Relaxed structures: Cmcm FeAl6(001) on Fm-3m LiH(100)

3 cells of FeAl6(001) on 9 of LiH(100), with [010] along [01-3]; the film is strained by +4.3% and −2.7% in the plane and +0.1% along its normal. The learned potential PET-MAD placed the film on the substrate, for up to three pairs of terminations. DFT then relaxed up to 6 Å on each side of the interface, with the rest of the substrate held and the rest of the film rigid, and the same atoms of each slab alone.

The interface (54 Al, 9 Fe, 81 H and 81 Li atoms), relaxed in r2SCAN+rVV10:
225
Lattice="2.822 5.6441 0 -11.2882 2.822 0 0 0 43.2" pbc="T T F"
H -4.233 1.412 6.595
H -1.411 1.412 6.595
H -9.877 4.234 6.595
H -7.055 4.234 6.595
H -4.233 4.234 6.595
H -1.411 4.234 6.595
H 1.411 4.234 6.595
H -7.055 7.056 6.595
H -4.233 7.056 6.595
Li -8.467 2.821 6.658
Li -5.645 2.821 6.658
Li -2.823 2.821 6.658
Li -0.001 2.821 6.658
Li -8.467 5.643 6.658
Li -5.645 5.643 6.658
Li -2.823 5.643 6.658
Li -0.001 5.643 6.658
Li 2.821 5.643 6.658
H 0.001 0.001 8.582
Li -4.235 1.412 8.579
Li -1.413 1.412 8.579
H -8.465 2.823 8.582
H -5.643 2.823 8.582
H -2.821 2.823 8.582
H 0.001 2.823 8.582
Li -9.879 4.234 8.579
Li -7.057 4.234 8.579
Li -4.235 4.234 8.579
Li -1.413 4.234 8.579
Li 1.409 4.234 8.579
H -8.465 5.645 8.582
H -5.643 5.645 8.582
H -2.821 5.645 8.582
H 0.001 5.645 8.582
Li -7.057 7.056 8.579
Li -4.235 7.056 8.579
Li 0 0 10.56
H -4.233 1.411 10.56
H -1.411 1.411 10.56
Li -8.466 2.822 10.56
Li -5.644 2.822 10.56
Li -2.822 2.822 10.56
Li 0 2.822 10.56
H -9.877 4.233 10.56
H -7.055 4.233 10.56
H -4.233 4.233 10.56
H -1.411 4.233 10.56
H 1.411 4.233 10.56
Li -8.466 5.644 10.56
Li -5.644 5.644 10.56
Li -2.822 5.644 10.56
Li 0 5.644 10.56
H -7.055 7.055 10.56
H -4.233 7.055 10.56
H 0 0 12.556
Li -4.233 1.411 12.556
Li -1.411 1.411 12.556
H -8.466 2.822 12.556
H -5.644 2.822 12.556
H -2.822 2.822 12.556
H 0 2.822 12.556
Li -9.877 4.233 12.556
Li -7.055 4.233 12.556
Li -4.233 4.233 12.556
Li -1.411 4.233 12.556
Li 1.411 4.233 12.556
H -8.466 5.644 12.556
H -5.644 5.644 12.556
H -2.822 5.644 12.556
H 0 5.644 12.556
Li -7.055 7.055 12.556
Li -4.233 7.055 12.556
Li 0 0 14.551
H -4.233 1.411 14.551
H -1.411 1.411 14.551
Li -8.466 2.822 14.551
Li -5.644 2.822 14.551
Li -2.822 2.822 14.551
Li 0 2.822 14.551
H -9.877 4.233 14.551
H -7.055 4.233 14.551
H -4.233 4.233 14.551
H -1.411 4.233 14.551
H 1.411 4.233 14.551
Li -8.466 5.644 14.551
Li -5.644 5.644 14.551
Li -2.822 5.644 14.551
Li 0 5.644 14.551
H -7.055 7.055 14.551
H -4.233 7.055 14.551
H 0 0 16.547
Li -4.233 1.411 16.547
Li -1.411 1.411 16.547
H -8.466 2.822 16.547
H -5.644 2.822 16.547
H -2.822 2.822 16.547
H 0 2.822 16.547
Li -9.877 4.233 16.547
Li -7.055 4.233 16.547
Li -4.233 4.233 16.547
Li -1.411 4.233 16.547
Li 1.411 4.233 16.547
H -8.466 5.644 16.547
H -5.644 5.644 16.547
H -2.822 5.644 16.547
H 0 5.644 16.547
Li -7.055 7.055 16.547
Li -4.233 7.055 16.547
Li -0.006 0.008 18.519
H -4.225 1.426 18.533
H -1.418 1.42 18.532
Li -8.451 2.816 18.52
Li -5.645 2.834 18.546
Li -2.828 2.83 18.522
Li 0.009 2.824 18.526
H -9.884 4.229 18.511
H -7.045 4.225 18.52
H -4.231 4.232 18.54
H -1.411 4.231 18.518
H 1.405 4.247 18.511
Li -8.478 5.646 18.511
Li -5.635 5.637 18.527
Li 0.016 5.647 18.522
Li -2.838 5.651 18.525
H -7.048 7.06 18.502
H -4.23 7.056 18.529
Li -1.396 4.292 20.415
H -8.461 5.663 20.405
Li -7.085 7.04 20.398
Li -4.253 1.378 20.465
Li -1.46 1.392 20.53
H -8.49 2.8 20.509
H -0.008 2.863 20.488
Li -9.823 4.225 20.483
Li -7.107 4.287 20.513
H -2.778 5.643 20.465
H -5.681 5.666 20.525
H -0.045 5.655 20.526
H -8.44 8.447 20.51
H -5.607 2.809 20.565
H -2.813 2.855 20.602
Li 1.453 4.24 20.555
Li -4.184 4.271 20.589
Li -4.211 7.026 20.563
Li 0.136 2.725 22.312
H -1.382 1.43 22.379
H -9.885 4.184 22.411
H -7.109 4.27 22.417
H -4.306 7.093 22.438
Li -0.003 0.082 22.504
Li -8.411 2.872 22.505
Li -5.769 2.925 22.495
H 1.496 4.221 22.499
H -4.274 4.291 22.537
Li -5.725 5.606 22.467
Li -2.745 2.862 22.586
H -7.002 7.109 22.903
H -4.262 1.721 23.051
H -1.125 3.946 23.132
Li -8.632 5.433 23.105
Li 0.347 5.661 23.115
Li -3.401 5.766 23.433
Al -0.802 3.302 24.732
Al -7.143 7.139 24.666
Al -4.316 1.842 24.784
Al -10.351 4.206 25.641
Al 1.678 4.585 25.658
Al -7.867 2.866 25.783
Al -5.575 5.294 25.843
Fe -1.715 1.492 25.951
Al -3.166 3.882 26.024
Fe -8.132 5.353 25.985
Fe -3.333 6.285 26.021
Al -0.756 5.586 26.158
Al -5.423 2.575 27.025
Al -7.264 7.084 27.288
Al -0.783 3.179 27.378
Al -0.552 0.621 27.997
Al -7.107 4.485 28.045
Al -9.458 5.72 28.015
Al -2.947 1.893 28.056
Al -2.428 5.518 28.142
Al -4.698 6.758 28.055
Al -9.267 3.116 28.921
Al -4.569 4.031 28.909
Al 0.129 4.955 28.924
Fe -1.805 1.117 30.233
Al -4.37 1.344 30.229
Al 0.334 2.284 30.229
Al -6.758 2.712 30.232
Al -2.054 3.653 30.232
Fe -8.39 4.88 30.233
Fe -3.687 5.82 30.233
Al -6.251 6.047 30.229
Al -8.639 7.416 30.232
Al -9.298 3.097 31.53
Al -4.595 4.038 31.53
Al 0.109 4.979 31.53
Al -0.569 0.683 32.389
Al -2.792 2.058 32.388
Al -7.153 4.446 32.389
Al -2.45 5.386 32.389
Al -9.377 5.821 32.388
Al -4.673 6.761 32.388
Al -5.319 2.436 33.373
Al -0.615 3.377 33.373
Al -7.2 7.14 33.373
Al -10.253 4.127 34.414
Al -5.549 5.067 34.414
Al -0.846 6.008 34.414
Fe -1.527 1.557 34.516
Fe -8.112 5.32 34.516
Fe -3.409 6.26 34.516
Al -7.822 2.777 34.703
Al -3.119 3.718 34.703
Al 1.585 4.659 34.703
Al -5.324 2.479 36.071
Al -0.621 3.419 36.071
Al -7.206 7.182 36.071
Al -2.823 1.654 36.648
Al -9.407 5.417 36.648
Al -4.704 6.357 36.648
Al -0.336 0.791 36.712
Al -6.921 4.554 36.712
Al -2.218 5.494 36.712

The strained slab of Cmcm FeAl6(001) alone (54 Al and 9 Fe atoms), relaxed in r2SCAN+rVV10:
63
Lattice="2.822 5.6441 0 -11.2882 2.822 0 0 0 25.6" pbc="T T F"
Al -5.417 2.393 6.744
Al -0.713 3.333 6.744
Al -7.297 7.095 6.744
Al -7.932 2.835 7.94
Al -3.228 3.776 7.94
Al -10.358 4.181 7.87
Al 1.475 4.717 7.94
Al -5.654 5.122 7.87
Al -0.951 6.063 7.87
Fe -1.602 1.6 8.142
Fe -8.187 5.363 8.142
Fe -3.483 6.304 8.142
Al -5.433 2.443 9.362
Al -0.729 3.384 9.362
Al -7.314 7.146 9.362
Al -0.514 0.782 10.177
Al -2.879 1.979 10.169
Al -7.098 4.545 10.177
Al -2.395 5.486 10.177
Al -9.464 5.742 10.169
Al -4.761 6.682 10.169
Al -9.244 3.134 11.029
Al -4.54 4.075 11.029
Al 0.163 5.015 11.029
Fe -1.799 1.152 12.355
Al -4.363 1.379 12.351
Al 0.34 2.32 12.351
Al -6.751 2.748 12.354
Al -2.048 3.688 12.354
Fe -8.383 4.915 12.355
Fe -3.68 5.856 12.355
Al -6.244 6.082 12.351
Al -8.632 7.451 12.354
Al -9.292 3.133 13.652
Al -4.588 4.073 13.652
Al 0.115 5.014 13.652
Al -0.562 0.718 14.511
Al -2.785 2.093 14.51
Al -7.147 4.481 14.511
Al -2.443 5.422 14.511
Al -9.37 5.856 14.51
Al -4.667 6.797 14.51
Al -5.312 2.472 15.495
Al -0.609 3.412 15.495
Al -7.194 7.175 15.495
Al -10.246 4.162 16.536
Al -5.543 5.103 16.536
Al -0.839 6.043 16.536
Fe -1.521 1.592 16.638
Fe -8.105 5.355 16.638
Fe -3.402 6.296 16.638
Al -7.815 2.813 16.824
Al -3.112 3.753 16.824
Al 1.591 4.694 16.824
Al -5.318 2.514 18.193
Al -0.614 3.455 18.193
Al -7.199 7.217 18.193
Al -0.33 0.826 18.834
Al -2.816 1.689 18.769
Al -6.915 4.589 18.834
Al -9.401 5.452 18.769
Al -2.211 5.529 18.834
Al -4.697 6.392 18.769

The interface (54 Al, 9 Fe, 81 H and 81 Li atoms), relaxed in r2SCAN+rVV10:
225
Lattice="2.822 5.6441 0 -11.2882 2.822 0 0 0 43.2" pbc="T T F"
H -4.233 1.412 6.657
H -1.411 1.412 6.657
Li -8.467 2.821 6.72
Li -5.645 2.821 6.72
Li -2.823 2.821 6.72
Li -0.001 2.821 6.72
H -9.877 4.234 6.657
H -7.055 4.234 6.657
H -4.233 4.234 6.657
H -1.411 4.234 6.657
H 1.411 4.234 6.657
Li -8.467 5.643 6.72
Li -5.645 5.643 6.72
Li -2.823 5.643 6.72
Li -0.001 5.643 6.72
Li 2.821 5.643 6.72
H -7.055 7.056 6.657
H -4.233 7.056 6.657
H 0.001 0.001 8.644
Li -4.235 1.412 8.64
Li -1.413 1.412 8.64
H -8.465 2.823 8.644
H -5.643 2.823 8.644
H -2.821 2.823 8.644
H 0.001 2.823 8.644
Li -9.879 4.234 8.64
Li -7.057 4.234 8.64
Li -4.235 4.234 8.64
Li -1.413 4.234 8.64
Li 1.409 4.234 8.64
H -8.465 5.645 8.644
H -5.643 5.645 8.644
H -2.821 5.645 8.644
H 0.001 5.645 8.644
Li -7.057 7.056 8.64
Li -4.235 7.056 8.64
Li 0 0 10.622
H -4.233 1.411 10.622
H -1.411 1.411 10.622
Li -8.466 2.822 10.622
Li -5.644 2.822 10.622
Li -2.822 2.822 10.622
Li 0 2.822 10.622
H -9.877 4.233 10.622
H -7.055 4.233 10.622
H -4.233 4.233 10.622
H -1.411 4.233 10.622
H 1.411 4.233 10.622
Li -8.466 5.644 10.622
Li -5.644 5.644 10.622
Li -2.822 5.644 10.622
Li 0 5.644 10.622
H -7.055 7.055 10.622
H -4.233 7.055 10.622
H 0 0 12.618
Li -4.233 1.411 12.618
Li -1.411 1.411 12.618
H -8.466 2.822 12.618
H -5.644 2.822 12.618
H -2.822 2.822 12.618
H 0 2.822 12.618
Li -9.877 4.233 12.618
Li -7.055 4.233 12.618
Li -4.233 4.233 12.618
Li -1.411 4.233 12.618
Li 1.411 4.233 12.618
H -8.466 5.644 12.618
H -5.644 5.644 12.618
H -2.822 5.644 12.618
H 0 5.644 12.618
Li -7.055 7.055 12.618
Li -4.233 7.055 12.618
Li 0 0 14.613
H -4.233 1.411 14.613
H -1.411 1.411 14.613
Li -8.466 2.822 14.613
Li -5.644 2.822 14.613
Li -2.822 2.822 14.613
Li 0 2.822 14.613
H -9.877 4.233 14.613
H -7.055 4.233 14.613
H -4.233 4.233 14.613
H -1.411 4.233 14.613
H 1.411 4.233 14.613
Li -8.466 5.644 14.613
Li -5.644 5.644 14.613
Li -2.822 5.644 14.613
Li 0 5.644 14.613
H -7.055 7.055 14.613
H -4.233 7.055 14.613
H 0 0 16.609
Li -4.233 1.411 16.609
Li -1.411 1.411 16.609
H -8.466 2.822 16.609
H -5.644 2.822 16.609
H -2.822 2.822 16.609
H 0 2.822 16.609
Li -9.877 4.233 16.609
Li -7.055 4.233 16.609
Li -4.233 4.233 16.609
Li -1.411 4.233 16.609
Li 1.411 4.233 16.609
H -8.466 5.644 16.609
H -5.644 5.644 16.609
H -2.822 5.644 16.609
H 0 5.644 16.609
Li -7.055 7.055 16.609
Li -4.233 7.055 16.609
Li 0 0.001 18.579
H -4.236 1.406 18.596
H -1.413 1.404 18.592
Li -8.479 2.823 18.576
Li -5.625 2.822 18.582
Li -2.823 2.818 18.61
Li -0.021 2.813 18.58
H -9.883 4.227 18.585
H -7.054 4.229 18.584
H -4.233 4.232 18.593
H -1.409 4.231 18.592
H 1.409 4.229 18.573
Li -8.462 5.634 18.573
Li -5.647 5.636 18.578
Li -2.808 5.629 18.587
Li -0.012 5.652 18.586
H -7.059 7.049 18.582
H -4.234 7.053 18.574
Li 1.401 4.223 20.449
Li -4.237 7.043 20.449
Li -7.027 4.203 20.546
Li -4.27 1.393 20.608
Li -1.418 1.371 20.601
H -8.455 2.79 20.553
H -5.668 2.789 20.591
H -2.823 2.811 20.573
H 0.022 2.83 20.577
Li -1.364 4.219 20.607
Li -9.924 4.263 20.557
Li -4.218 4.282 20.599
H 0.024 5.612 20.602
H 2.789 5.606 20.584
H -8.502 5.653 20.562
H -5.623 5.668 20.575
H -2.843 5.668 20.598
Li -7.063 7.036 20.571
H -7.063 4.186 22.408
H -1.43 1.325 22.535
H -4.281 1.422 22.548
Li -2.83 2.808 22.487
Li -8.589 2.908 22.453
H -9.897 4.24 22.463
H -1.331 4.195 22.491
H -4.228 4.297 22.506
Li -8.384 5.516 22.497
H -7.077 7.035 22.464
Li -11.195 2.855 22.635
Li -5.56 2.925 22.625
Li -5.765 5.583 22.713
Li -0.079 5.736 22.731
Li -0.101 2.702 22.796
Li -2.713 5.495 22.774
H -4.521 7.238 23.138
H 1.611 3.984 23.188
Al -7.391 2.02 24.798
Al -9.236 6.829 24.864
Al -2.636 3.279 25.383
Al -7.768 4.601 25.648
Al -9.996 2.581 25.697
Al -1.19 0.888 25.805
Al -5.362 3.327 25.789
Al -0.454 4.614 25.759
Al -2.954 5.835 25.806
Al -5.609 6.01 26.49
Al 0.974 2.342 26.561
Al -3.669 1.403 26.778
Fe -6.479 4.314 27.936
Al -8.042 6.503 27.856
Fe 0.132 0.574 27.974
Al -6.211 1.797 28.019
Al -1.487 2.66 28.002
Al -8.623 3.159 27.999
Al -3.938 4.052 27.976
Fe -1.76 5.16 27.97
Al 0.837 5.001 28.092
Al 1.057 2.343 29.2
Al -5.576 6.129 29.155
Al -3.723 1.308 29.35
Al -5.438 3.45 30.134
Al -0.75 4.315 30.145
Al -7.725 4.735 30.123
Al -3.071 5.598 30.123
Al -7.322 8.114 30.117
Al -1.123 0.972 30.151
Al -7.613 2.041 31.019
Al -2.909 2.981 31.019
Al 1.794 3.922 31.019
Fe -0.117 0.063 32.274
Al -5.081 1.664 32.324
Al -0.378 2.605 32.324
Fe -6.702 3.826 32.274
Al -9.26 4.062 32.283
Fe -1.998 4.766 32.274
Al -4.557 5.003 32.283
Al 0.147 5.944 32.283
Al -6.963 6.367 32.324
Al -7.587 2.042 33.672
Al -2.883 2.982 33.672
Al 1.82 3.923 33.672
Al -1.148 0.948 34.436
Al -10.132 2.541 34.433
Al -5.429 3.482 34.433
Al -0.726 4.422 34.433
Al -7.733 4.711 34.436
Al -3.03 5.651 34.436
Al -3.671 1.418 35.593
Al 1.032 2.359 35.593
Al -5.553 6.121 35.593
Fe 0.048 0.442 36.419
Fe -6.537 4.205 36.419
Fe -1.834 5.145 36.419
Al -6.095 1.777 36.645
Al -1.392 2.717 36.645
Al -7.977 6.48 36.645
Al -8.749 3.243 36.717
Al -4.046 4.184 36.717
Al 0.657 5.125 36.717

The strained slab of Cmcm FeAl6(001) alone (54 Al and 9 Fe atoms), relaxed in r2SCAN+rVV10:
63
Lattice="2.822 5.6441 0 -11.2882 2.822 0 0 0 25.6" pbc="T T F"
Al -2.594 3.058 6.691
Al -7.217 2.173 6.903
Al -9.154 6.924 6.942
Al -9.86 2.665 7.538
Al -5.153 3.611 7.539
Al -1.161 0.975 7.585
Al -0.523 4.479 7.553
Al -7.741 4.695 7.608
Al -3.038 5.569 7.616
Al -3.706 1.423 8.431
Al 0.994 2.349 8.479
Al -5.588 6.12 8.471
Al -1.492 2.725 9.743
Fe 0.127 0.517 9.794
Al -6.172 1.768 9.753
Fe -6.465 4.296 9.801
Fe -1.752 5.258 9.805
Al -8.07 6.464 9.783
Al -8.601 3.111 9.885
Al -3.897 4.064 9.89
Al 0.795 5.009 9.858
Al -3.678 1.393 11.063
Al 1.006 2.306 11.092
Al -5.567 6.07 11.093
Al -1.156 0.955 11.97
Al -5.46 3.4 11.973
Al -0.754 4.349 11.968
Al -7.74 4.717 11.977
Al -3.026 5.672 11.977
Al -7.341 8.104 11.974
Al -7.623 2.038 12.864
Al -2.92 2.979 12.864
Al 1.784 3.92 12.864
Fe -0.127 0.061 14.118
Fe -6.712 3.823 14.118
Al -9.27 4.06 14.127
Fe -2.009 4.764 14.118
Al -4.567 5 14.127
Al 0.136 5.941 14.127
Al -5.092 1.662 14.169
Al -0.389 2.602 14.169
Al -6.973 6.365 14.169
Al -7.597 2.039 15.517
Al -2.894 2.98 15.517
Al 1.81 3.921 15.517
Al -1.159 0.946 16.281
Al -10.143 2.539 16.277
Al -5.439 3.479 16.277
Al -0.736 4.42 16.277
Al -7.744 4.708 16.281
Al -3.04 5.649 16.281
Al -3.682 1.416 17.437
Al 1.022 2.356 17.437
Al -5.563 6.119 17.437
Fe 0.037 0.439 18.263
Fe -6.548 4.202 18.263
Fe -1.844 5.143 18.263
Al -6.106 1.774 18.489
Al -1.402 2.715 18.489
Al -7.987 6.478 18.489
Al -8.76 3.241 18.561
Al -4.056 4.182 18.561
Al 0.647 5.122 18.561

The interface (54 Al, 9 Fe, 81 H and 81 Li atoms), relaxed in r2SCAN+rVV10:
225
Lattice="2.822 5.6441 0 -11.2882 2.822 0 0 0 44.8" pbc="T T F"
H -4.233 1.412 7.137
H -1.411 1.412 7.137
H -9.877 4.234 7.137
H -7.055 4.234 7.137
H -4.233 4.234 7.137
H -1.411 4.234 7.137
H 1.411 4.234 7.137
H -7.055 7.056 7.137
H -4.233 7.056 7.137
Li -8.467 2.821 7.2
Li -5.645 2.821 7.2
Li -2.823 2.821 7.2
Li -0.001 2.821 7.2
Li -8.467 5.643 7.2
Li -5.645 5.643 7.2
Li -2.823 5.643 7.2
Li -0.001 5.643 7.2
Li 2.821 5.643 7.2
H 0.001 0.001 9.123
Li -4.235 1.412 9.12
Li -1.413 1.412 9.12
H -8.465 2.823 9.123
H -5.643 2.823 9.123
H -2.821 2.823 9.123
H 0.001 2.823 9.123
Li -9.879 4.234 9.12
Li -7.057 4.234 9.12
Li -4.235 4.234 9.12
Li -1.413 4.234 9.12
Li 1.409 4.234 9.12
H -8.465 5.645 9.123
H -5.643 5.645 9.123
H -2.821 5.645 9.123
H 0.001 5.645 9.123
Li -7.057 7.056 9.12
Li -4.235 7.056 9.12
Li 0 0 11.102
H -4.233 1.411 11.102
H -1.411 1.411 11.102
Li -8.466 2.822 11.102
Li -5.644 2.822 11.102
Li -2.822 2.822 11.102
Li 0 2.822 11.102
H -9.877 4.233 11.102
H -7.055 4.233 11.102
H -4.233 4.233 11.102
H -1.411 4.233 11.102
H 1.411 4.233 11.102
Li -8.466 5.644 11.102
Li -5.644 5.644 11.102
Li -2.822 5.644 11.102
Li 0 5.644 11.102
H -7.055 7.055 11.102
H -4.233 7.055 11.102
H 0 0 13.097
Li -4.233 1.411 13.097
Li -1.411 1.411 13.097
H -8.466 2.822 13.097
H -5.644 2.822 13.097
H -2.822 2.822 13.097
H 0 2.822 13.097
Li -9.877 4.233 13.097
Li -7.055 4.233 13.097
Li -4.233 4.233 13.097
Li -1.411 4.233 13.097
Li 1.411 4.233 13.097
H -8.466 5.644 13.097
H -5.644 5.644 13.097
H -2.822 5.644 13.097
H 0 5.644 13.097
Li -7.055 7.055 13.097
Li -4.233 7.055 13.097
Li 0 0 15.093
H -4.233 1.411 15.093
H -1.411 1.411 15.093
Li -8.466 2.822 15.093
Li -5.644 2.822 15.093
Li -2.822 2.822 15.093
Li 0 2.822 15.093
H -9.877 4.233 15.093
H -7.055 4.233 15.093
H -4.233 4.233 15.093
H -1.411 4.233 15.093
H 1.411 4.233 15.093
Li -8.466 5.644 15.093
Li -5.644 5.644 15.093
Li -2.822 5.644 15.093
Li 0 5.644 15.093
H -7.055 7.055 15.093
H -4.233 7.055 15.093
H 0 0 17.088
Li -4.233 1.411 17.088
Li -1.411 1.411 17.088
H -8.466 2.822 17.088
H -5.644 2.822 17.088
H -2.822 2.822 17.088
H 0 2.822 17.088
Li -9.877 4.233 17.088
Li -7.055 4.233 17.088
Li -4.233 4.233 17.088
Li -1.411 4.233 17.088
Li 1.411 4.233 17.088
H -8.466 5.644 17.088
H -5.644 5.644 17.088
H -2.822 5.644 17.088
H 0 5.644 17.088
Li -7.055 7.055 17.088
Li -4.233 7.055 17.088
H -4.236 1.412 19.047
H -1.395 1.408 19.063
Li -8.451 2.828 19.053
Li -5.654 2.83 19.081
Li -2.815 2.815 19.076
Li -0.007 2.835 19.077
H -9.868 4.234 19.074
H -7.08 4.242 19.077
H -4.248 4.24 19.054
H -1.4 4.228 19.06
H 1.421 4.222 19.073
Li -8.47 5.649 19.065
Li -5.645 5.641 19.078
Li -2.829 5.648 19.072
Li 0.005 5.641 19.085
Li 2.795 5.642 19.066
H -7.058 7.063 19.071
H -4.259 7.069 19.066
Li -4.242 1.422 21.017
H -5.678 2.842 21.015
H -2.805 2.821 21.014
Li -9.899 4.209 20.959
Li -4.219 4.225 21.045
H -2.844 5.643 21.001
H 0.017 5.631 21.035
Li -7.065 7.092 20.972
Li -1.386 1.39 21.106
H -11.242 2.813 21.056
H 0.052 2.788 21.108
Li -1.446 4.243 21.051
Li 1.443 4.247 21.134
Li -7.073 4.253 21.118
H -8.468 5.652 21.14
H -5.705 5.688 21.076
Li -4.25 7.055 21.084
H -8.548 2.848 21.181
H -4.268 1.429 22.853
H -4.228 4.215 22.94
H -1.386 1.416 23.013
Li -5.593 2.808 23.006
H -7.054 4.258 23.032
H -1.44 4.261 22.974
Li -0.128 5.691 22.999
H -4.25 7.044 22.959
Li -2.86 2.815 23.112
Li -0.109 2.963 23.082
H 1.419 4.19 23.061
Li -5.549 5.546 23.108
Li -2.832 5.661 23.077
Li -8.425 5.677 23.189
Li -8.271 2.792 23.327
Li 2.485 5.633 23.722
H -7.084 7.016 23.899
H -9.715 4.24 24.028
Al -9.298 4.457 25.723
Al -7.06 6.438 25.665
Al -4.615 5.39 25.842
Al -2.718 0.736 25.894
Al -5.168 1.601 25.926
Al -0.606 2.68 26.018
Al 1.679 4.248 26.444
Al -7.658 2.412 26.478
Al -3.065 3.355 26.544
Al -10.184 2.656 27.76
Al -5.487 3.639 27.868
Al -0.813 4.609 27.9
Fe 0.837 2.357 27.959
Al -7.917 5.008 27.996
Fe -5.812 6.19 27.989
Al -1.329 1.189 28.119
Fe -3.905 1.454 28.088
Al -3.253 5.939 28.079
Al 1.734 4.197 29.139
Al -7.723 2.356 29.16
Al -2.999 3.274 29.217
Al -5.179 1.94 30.146
Al -0.435 2.893 30.135
Al -9.488 4.339 30.107
Al -4.806 5.31 30.133
Al -7.058 6.655 30.122
Al -0.089 6.218 30.153
Al -0.364 0.185 31.001
Al -6.949 3.948 31.001
Al -2.246 4.889 31.001
Fe 0.543 1.966 32.304
Al -2.021 2.193 32.3
Al -9.112 2.621 32.303
Al -4.409 3.562 32.303
Al 0.294 4.502 32.303
Fe -6.041 5.729 32.304
Al -8.606 5.956 32.3
Fe -1.338 6.67 32.304
Al -3.902 6.896 32.3
Al -0.339 0.193 33.609
Al -6.923 3.956 33.609
Al -2.22 4.896 33.609
Al -5.234 1.872 34.464
Al -0.531 2.812 34.464
Al -9.475 4.397 34.464
Al -4.772 5.337 34.464
Al -0.069 6.278 34.464
Al -7.116 6.575 34.464
Al -7.782 2.308 35.284
Al -3.079 3.249 35.284
Al 1.625 4.189 35.284
Fe -3.968 1.465 36.501
Fe 0.735 2.406 36.501
Fe -5.849 6.168 36.501
Al -10.294 2.693 36.686
Al -5.591 3.634 36.686
Al -0.888 4.574 36.686
Al -1.441 1.2 36.764
Al -8.026 4.963 36.764
Al -3.322 5.903 36.764
Al -7.789 2.244 37.892
Al -3.086 3.185 37.892
Al 1.617 4.125 37.892

The strained slab of Cmcm FeAl6(001) alone (54 Al and 9 Fe atoms), relaxed in r2SCAN+rVV10:
63
Lattice="2.822 5.6441 0 -11.2882 2.822 0 0 0 25.6" pbc="T T F"
Al -2.752 0.74 6.696
Al -9.337 4.502 6.696
Al -4.634 5.443 6.696
Al -5.206 1.635 6.786
Al -0.503 2.576 6.786
Al -7.087 6.339 6.786
Al -7.73 2.413 7.371
Al -3.026 3.354 7.371
Al 1.677 4.294 7.371
Al -10.211 2.721 8.737
Al -5.508 3.662 8.737
Al -0.804 4.603 8.737
Al -1.385 1.264 8.972
Fe -3.928 1.488 8.979
Fe 0.775 2.428 8.979
Al -7.97 5.026 8.972
Al -3.267 5.967 8.972
Fe -5.81 6.191 8.979
Al -7.714 2.385 10.083
Al -3.011 3.326 10.083
Al 1.693 4.267 10.083
Al -5.186 1.985 11.071
Al -0.482 2.926 11.071
Al -9.532 4.377 11.069
Al -4.829 5.317 11.069
Al -0.125 6.258 11.069
Al -7.067 6.689 11.071
Al -0.402 0.209 11.944
Al -6.987 3.972 11.944
Al -2.284 4.913 11.944
Fe -4.198 1.05 13.247
Fe 0.505 1.99 13.247
Al -2.059 2.217 13.243
Al -9.15 2.645 13.246
Al -4.447 3.586 13.246
Al 0.256 4.526 13.246
Fe -6.079 5.753 13.247
Al -8.644 5.98 13.243
Al -3.94 6.92 13.243
Al -0.377 0.217 14.552
Al -6.961 3.98 14.552
Al -2.258 4.92 14.552
Al -5.272 1.896 15.407
Al -0.569 2.837 15.407
Al -9.514 4.421 15.407
Al -4.81 5.362 15.407
Al -0.107 6.302 15.407
Al -7.154 6.599 15.407
Al -7.82 2.332 16.227
Al -3.117 3.273 16.227
Al 1.587 4.214 16.227
Fe -4.006 1.489 17.443
Fe 0.697 2.43 17.443
Fe -5.887 6.193 17.443
Al -10.332 2.717 17.629
Al -5.629 3.658 17.629
Al -0.926 4.598 17.629
Al -1.479 1.224 17.706
Al -8.064 4.987 17.706
Al -3.36 5.928 17.706
Al -7.827 2.268 18.834
Al -3.124 3.209 18.834
Al 1.579 4.15 18.834
